Relaxed structures from a DFT study of the gas-phase ligand exchange TaI5 + BH3 → TaHI4 + BH2I

They can include metastable forms and fragments. Learned potentials proposed many of the starting structures.

An intermediate (1 B, 3 H, 5 I and 1 Ta atoms, singlet), relaxed in ωB97X-D3(BJ):
10
pbc="F F F"
Ta -0.879 0.384 0.522
I 0.962 1.16 2.254
I -2.103 -0.577 -1.615
I -2.739 -0.158 2.239
I -1.222 2.832 -0.306
I 0.368 -2.091 0.644
B 1.348 -0.604 -0.794
H 0.642 0.452 -0.712
H 2.422 -0.351 -0.34
H 1.2 -1.047 -1.892

The reactants' complex (1 B, 3 H, 5 I and 1 Ta atoms, singlet), relaxed in ωB97X-D3(BJ):
10
pbc="F F F"
Ta 0.145 0.93 1.382
I 0.972 0.757 -1.2
I -2.28 0.602 0.587
I 1.385 3.239 1.35
I 1.381 -1.264 1.931
I -0.549 1.366 3.881
B -0.202 -1.303 -1.944
H -0.119 -1.952 -0.934
H 0.528 -1.583 -2.858
H -1.262 -0.791 -2.195
